Relaxed surfaces of LiAlCr4S8 (F-43m)

Miller indices refer to the conventional cell with roughly a = 10.0 Å. A slab's termination, or an adsorbate's site, needn't be the most stable one. Unless it was free, the lattice is the bulk crystal's, which may come from another functional.

A (100) slab (4 Al, 16 Cr, 4 Li and 32 S atoms, net moment 0.7 μB), relaxed in r2SCAN with the first 28 atoms held:
56
Lattice="7.0873 0 0 0 7.0873 0 0 0 33.0881" pbc="T T F"
S 1.871 3.544 12.139
S 5.216 3.544 12.139
Cr 3.544 1.719 12.232
Cr 3.544 5.368 12.232
S 1.931 0 12.311
S 5.156 0 12.311
Al 0 3.544 13.451
S 3.544 1.612 14.591
S 3.544 5.475 14.591
Cr 1.824 0 14.669
Cr 5.263 0 14.669
S 0 1.672 14.762
S 0 5.415 14.762
Li 3.544 3.544 15.95
S 1.672 0 17.138
S 5.415 0 17.138
Cr 0 1.824 17.231
Cr 0 5.263 17.231
S 1.612 3.544 17.31
S 5.475 3.544 17.31
Al 3.544 0 18.45
S 0 1.931 19.59
S 0 5.156 19.59
Cr 1.719 3.544 19.668
Cr 5.368 3.544 19.668
S 3.544 1.871 19.761
S 3.544 5.216 19.761
Li 0 0 20.949
S 1.622 0 7.158
S 5.465 0 7.158
S 1.59 3.544 7.312
S 5.497 3.544 7.312
Cr 0 1.786 7.444
Cr 0 5.302 7.444
Al 3.544 0 8.359
S 0 1.956 9.702
Cr 1.743 3.544 9.67
Cr 5.344 3.544 9.67
S 0 5.132 9.702
S 3.544 1.864 9.769
S 3.544 5.223 9.769
Li 0 0 10.967
S 1.955 0 22.208
S 5.132 0 22.208
Cr 3.544 1.739 22.2
S 1.87 3.544 22.156
S 5.217 3.544 22.156
Cr 3.544 5.349 22.2
Al 0 3.544 23.51
Cr 1.748 0 24.496
Cr 5.34 0 24.496
S 3.544 1.56 24.632
S 3.544 5.528 24.632
S 0 1.654 24.801
S 0 5.433 24.801
Li 3.544 3.544 25.708

A (110) slab (4 Al, 16 Cr, 4 Li and 32 S atoms), relaxed in r2SCAN:
56
Lattice="7.0873 0 0 0 9.9979 0 0 0 28.654" pbc="T T F"
S 3.544 1.094 7.242
S 3.544 6.469 7.435
Cr 3.544 8.865 7.654
Li 0 0.158 8.852
Al 3.544 2.526 8.967
S 1.699 3.856 8.981
S 5.388 3.856 8.981
S 1.849 8.594 9.135
S 5.238 8.594 9.135
Cr 1.949 6.204 9.17
Cr 5.138 6.204 9.17
S 0 6.163 10.649
Cr 0 3.702 10.737
S 3.544 6.384 10.784
Cr 3.544 8.749 10.849
S 3.544 1.19 10.906
S 0 1.34 10.896
Cr 1.724 1.276 12.528
Cr 5.364 1.276 12.528
S 1.6 3.625 12.511
S 5.488 3.625 12.511
Al 0 7.472 12.549
S 1.864 8.802 12.597
S 5.223 8.802 12.597
Li 3.544 4.902 12.659
S 0 1.353 14.14
S 3.544 1.177 14.234
Cr 0 3.706 14.22
S 0 6.177 14.42
Cr 3.544 8.705 14.433
S 3.544 6.353 14.514
Li 0 9.901 15.995
Al 3.544 2.474 16.104
S 1.679 3.803 16.057
S 5.408 3.803 16.057
Cr 1.82 6.276 16.126
Cr 5.267 6.276 16.126
S 1.944 8.625 16.143
S 5.143 8.625 16.143
S 0 6.189 17.748
Cr 0 3.751 17.805
S 3.544 6.339 17.758
S 0 1.386 17.87
Cr 3.544 8.701 17.917
S 3.544 1.165 18.004
Cr 1.594 1.206 19.484
Cr 5.493 1.206 19.484
S 1.695 3.596 19.519
S 5.393 3.596 19.519
Al 0 7.525 19.687
S 1.845 8.856 19.673
S 5.243 8.856 19.673
Li 3.544 5.158 19.802
Cr 0 3.867 21
S 0 1.471 21.219
S 0 6.093 21.413

A (311) slab (8 Al, 32 Cr, 8 Li and 64 S atoms), relaxed in r2SCAN with the first 40 atoms held:
112
Lattice="12.2551 0 0 -4.0578 13.5629 0 0 0 27.0905" pbc="T T F"
Li 6.128 5.555 11.318
Li 4.099 12.337 11.318
S 5.047 1.527 11.592
S 3.018 8.308 11.592
S 3.901 4.882 11.731
S 1.873 11.664 11.731
S 11.175 1.631 11.762
S 10.204 4.839 11.757
S 9.146 8.412 11.762
S 8.175 11.621 11.757
Cr 0.05 3.728 12.438
Cr -1.978 10.509 12.438
S 2.037 2.639 13.105
S 1.109 5.727 13.104
S 0.008 9.421 13.105
S -0.92 12.509 13.104
S 8.27 2.513 13.183
S 6.241 9.294 13.183
S 7.237 5.894 13.376
S 5.208 12.676 13.376
Al 6.117 1.858 13.584
Al 4.088 8.639 13.584
Cr 3.033 4.62 13.908
Cr 1.004 11.402 13.908
Cr 10.196 1.19 13.993
Cr 9.161 4.675 13.997
Cr 8.167 7.971 13.993
Cr 7.132 11.457 13.997
Li 2.029 0.625 14.339
Li 0 7.407 14.339
S 11.175 3.378 14.613
S 9.146 10.16 14.613
S 5.047 3.483 14.783
S 4.076 6.691 14.778
S 10.029 6.734 14.752
S 3.018 10.264 14.783
S 2.047 13.472 14.778
S 8 13.515 14.752
Cr 6.178 5.579 15.46
Cr 4.149 12.361 15.46
S 6.386 5.629 7.169
S 4.357 12.41 7.169
S 7.355 2.204 7.335
S 5.326 8.985 7.335
Cr 9.195 0.94 8.108
Cr 8.165 4.279 8.121
Cr 7.166 7.722 8.108
Cr 6.136 11.061 8.121
Al 4.621 5.09 8.374
Al 2.592 11.871 8.374
S 9.248 6.43 8.553
S 7.22 13.212 8.553
S 4.118 2.994 8.72
S 10.115 3.063 8.71
Li -0.478 4.979 8.728
S 3.051 6.564 8.742
S 2.089 9.775 8.72
S 8.086 9.844 8.71
Li -2.507 11.76 8.728
S 1.022 13.346 8.742
Cr 6.159 1.86 9.401
Cr 4.13 8.642 9.401
S 2.113 0.59 10.117
S 8.166 0.795 10.14
S 0.084 7.372 10.117
S 6.137 7.577 10.14
S 7.229 3.851 10.153
S 5.2 10.633 10.153
S 1.094 4.028 10.321
S -0.934 10.81 10.321
Al -0.007 0.04 10.559
Al -2.036 6.822 10.559
Cr 3.034 2.788 10.918
Cr 9.185 2.778 10.918
Cr 2.026 6.122 10.944
Cr 1.005 9.57 10.918
Cr 7.156 9.559 10.918
Cr -0.003 12.904 10.944
S 9.297 0.791 16.179
S 2.131 4.368 16.202
S 8.187 4.521 16.183
S 7.268 7.572 16.179
S 0.102 11.15 16.202
S 6.158 11.302 16.183
S 3.204 0.985 16.307
S 1.175 7.767 16.307
Al -0.044 3.702 16.637
Al -2.072 10.484 16.637
Cr 9.284 6.516 16.858
Cr 7.255 13.298 16.858
Cr 4.064 3.124 16.968
Cr 3.074 6.464 16.974
Cr 2.035 9.905 16.968
Cr 1.045 13.246 16.974
Li 8.22 2.5 17.361
Li 6.191 9.281 17.361
S 5.023 5.219 17.58
S 2.995 12 17.58
S -0.037 1.752 17.827
S 5.959 1.818 17.811
S -1.105 5.335 17.83
S -2.066 8.534 17.827
S 3.93 8.599 17.811
S -3.134 12.117 17.83
Cr 2.04 0.634 18.222
Cr 0.011 7.416 18.222
S 2.98 2.668 19.137
S 1.921 6.247 19.141
S 0.951 9.45 19.137
S -0.108 13.028 19.141
Cr 4.741 1.455 19.63
Cr 2.712 8.236 19.63

A (310) slab (8 Al, 32 Cr, 8 Li and 64 S atoms, net moment 0.4 μB), relaxed in r2SCAN with the first 50 atoms held:
112
Lattice="9.9979 0 0 0 15.8477 0 0 0 28.7212" pbc="T T F"
S 1.36 8.645 11.841
S 6.187 0.748 11.894
Cr 3.718 8.693 11.937
Cr 3.718 0.816 12.03
Li 4.999 4.754 11.983
Al 2.499 12.678 11.983
S 1.36 0.864 12.126
S 6.187 8.761 12.073
S 8.81 3.259 12.731
S 8.638 11.236 12.704
S 3.639 3.027 12.847
Cr 1.281 3.123 12.799
S 3.811 11.004 12.82
Cr 6.28 11.14 12.752
S 6.359 13.399 13.426
S 1.188 5.502 13.479
Cr 8.717 13.447 13.521
Al 7.498 1.585 13.568
Cr 8.717 5.57 13.615
Li 0 9.509 13.568
S 6.359 5.618 13.711
S 1.188 13.515 13.657
Cr 1.281 0.047 14.337
S 3.639 0.143 14.289
S 3.811 8.013 14.316
S 8.638 7.781 14.432
Cr 6.28 7.877 14.384
S 8.81 15.759 14.405
S 1.36 2.306 15.01
Cr 3.718 2.354 15.106
S 6.187 10.256 15.064
S 6.187 2.422 15.242
Al 2.499 6.339 15.153
Cr 3.718 10.324 15.2
Li 4.999 14.263 15.153
S 1.36 10.372 15.296
Cr 6.28 4.801 15.922
S 8.638 4.897 15.874
S 8.81 12.767 15.901
S 3.811 4.665 15.99
S 3.639 12.535 16.017
Cr 1.281 12.631 15.969
S 6.359 7.06 16.595
S 1.188 15.011 16.649
Li 0 3.17 16.738
Cr 8.717 7.108 16.691
Al 7.498 11.093 16.738
S 1.188 7.176 16.827
Cr 8.717 15.079 16.785
S 6.359 15.127 16.88
S 1.146 2.749 7.157
S 6.48 2.578 7.385
Li 0.947 5.227 7.512
Cr 8.841 2.708 7.554
S 3.852 4.93 7.99
S 8.611 4.87 8.168
Cr 6.244 4.819 8.254
S 6.166 7.167 8.691
Al 2.602 3.181 8.821
S 1.403 7.224 8.893
Cr 3.78 7.099 9.005
S 8.845 9.629 9.504
S 3.879 1.523 9.63
S 8.635 1.766 9.606
S 3.62 9.408 9.612
Cr 6.245 1.846 9.656
Cr 1.242 9.458 9.741
Li 4.15 11.781 9.662
Al 7.5 7.993 10.338
S 1.23 11.839 10.258
S 6.432 4.006 10.367
Cr 8.782 4.036 10.44
Li 0.052 15.842 10.397
S 1.224 4.041 10.513
Cr 8.786 11.805 10.521
S 6.403 11.97 10.458
S 3.84 14.244 11.06
S 8.824 6.307 11.244
Cr 1.272 6.38 11.18
S 3.627 6.484 11.187
S 8.631 14.099 11.159
Cr 6.25 14.173 11.306
S 3.813 1.612 17.445
Cr 1.223 9.625 17.417
S 8.62 1.446 17.52
S 8.834 9.442 17.523
S 3.621 9.657 17.519
Cr 6.266 1.533 17.568
S 6.219 3.89 18.185
S 1.369 11.817 18.209
Cr 3.759 11.96 18.192
S 1.437 3.92 18.346
Cr 3.785 3.87 18.297
Li 5.103 7.945 18.435
S 6.174 11.916 18.395
Al 2.501 15.775 18.421
S 8.88 6.345 19.039
Cr 6.281 14.308 18.979
Cr 1.237 6.059 19.067
S 3.622 6.159 19.067
S 8.641 14.398 19.054
S 3.846 14.13 19.192
Cr 8.743 0.833 19.713
S 6.38 0.689 19.784
S 1.162 0.792 20.016
Al 7.549 4.714 19.954
Cr 1.272 3.135 20.464
S 3.662 3.072 20.525
S 8.877 3.023 20.726
Cr 3.896 5.222 21.116
S 1.506 5.382 21.312
S 6.112 5.553 21.455
